Relaxed point defects in K2Sr14Ge3Te9 (P1)

Each is one defect in a periodic cell, named by the atoms that it adds and removes. Nearby atoms may have rearranged, and its site needn't be the most stable one. Unless it was free, the lattice is the bulk crystal's, which may come from another functional.

One Te vacancy (Ge9K6Sr42Te26), relaxed in r2SCAN+rVV10:
83
Lattice="-9.8149 -9.8079 -0.0002 -19.6652 -9.6463 10.0196 0.0559 19.4543 -10.0184" pbc="T T T"
Te -6.044 12.246 -8.701
Sr -3.091 14.039 -7.854
Ge -9.869 5.005 -7.315
Sr -9.184 11.782 -7.037
Sr -10.591 7.952 -6.853
Te -2.465 10.928 -6.351
Te -7.486 8.767 -6.169
Sr -14.346 8.052 -5.474
Sr -4.377 8.015 -5.435
Sr -5.558 11.697 -5.399
Ge -14.766 4.97 -4.966
Ge -4.948 4.976 -4.947
Sr -11.71 4.409 -4.462
Sr -17.827 5.539 -4.502
Sr -8.012 5.596 -4.506
Te -18.607 2.431 -3.754
Te -8.78 2.464 -3.748
Te -10.94 -2.335 -3.538
Te -10.937 7.451 -3.544
Sr -11.74 10.567 -3.059
Sr -11.737 0.783 -3.036
Sr -7.893 9.209 -2.881
Sr -7.875 -0.569 -2.825
Ge -14.703 0.159 -2.58
Ge -4.878 0.167 -2.568
Ge -14.721 9.96 -2.633
Sr -14.107 -2.89 -1.979
Sr -15.464 3.196 -2.035
Sr -5.652 3.215 -2.039
Sr -14.109 6.902 -2.026
Te -17.216 -3.62 -1.226
Te -7.416 -3.623 -1.215
Te -22.184 3.86 -1.157
Te -12.369 3.867 -1.152
Te -17.217 6.17 -1.243
Te -12.375 -5.929 -1.144
K -9.129 -6.588 -0.464
K -18.929 3.223 -0.456
K -9.113 3.243 -0.462
Sr -20.337 -3.232 -0.239
Sr -10.526 -3.222 -0.216
Sr -20.325 6.57 -0.249
Te -0.256 0.029 0.045
Te -19.845 0.032 0.052
Te -10.018 0.051 0.083
Sr -23.051 0.791 0.359
Sr -13.23 0.813 0.388
Sr -3.467 0.798 0.366
K -26.415 -0.607 0.51
K -16.572 -0.576 0.566
K -6.825 -0.619 0.786
Te -15.921 -7.134 1.333
Te -23.418 -2.315 1.29
Te -13.571 -2.302 1.317
Te -3.807 -2.331 1.317
Te -15.898 2.661 1.338
Sr -6.836 -4.144 2.092
Sr -26.482 -4.037 2.099
Sr -16.66 -4.014 2.115
Sr -22.781 -5.387 2.181
Sr -12.958 -5.385 2.172
Ge -19.726 -4.603 2.71
Ge -9.893 -4.628 2.72
Sr -19.045 -7.574 2.982
Sr -19.016 2.161 2.995
Sr -20.395 -1.656 3.16
Sr -10.42 -1.628 3.205
Te -22.121 -8.517 3.681
Te -12.349 -8.519 3.661
Te -17.31 -0.861 3.887
Sr -23.996 -11.426 4.585
Sr -25.218 -7.742 4.627
Sr -15.424 -7.675 4.612
Ge -14.805 -4.648 5.081
Sr -17.869 -4.02 5.527
Sr -21.564 -5.227 5.574
Sr -11.763 -5.236 5.569
Te -18.632 -7.173 6.255
Te -20.793 -11.993 6.457
Sr -17.755 -10.253 7.024
Sr -21.577 -8.864 6.998
Sr -25.339 -16.252 7.974
Sr -23.984 -12.536 8.04
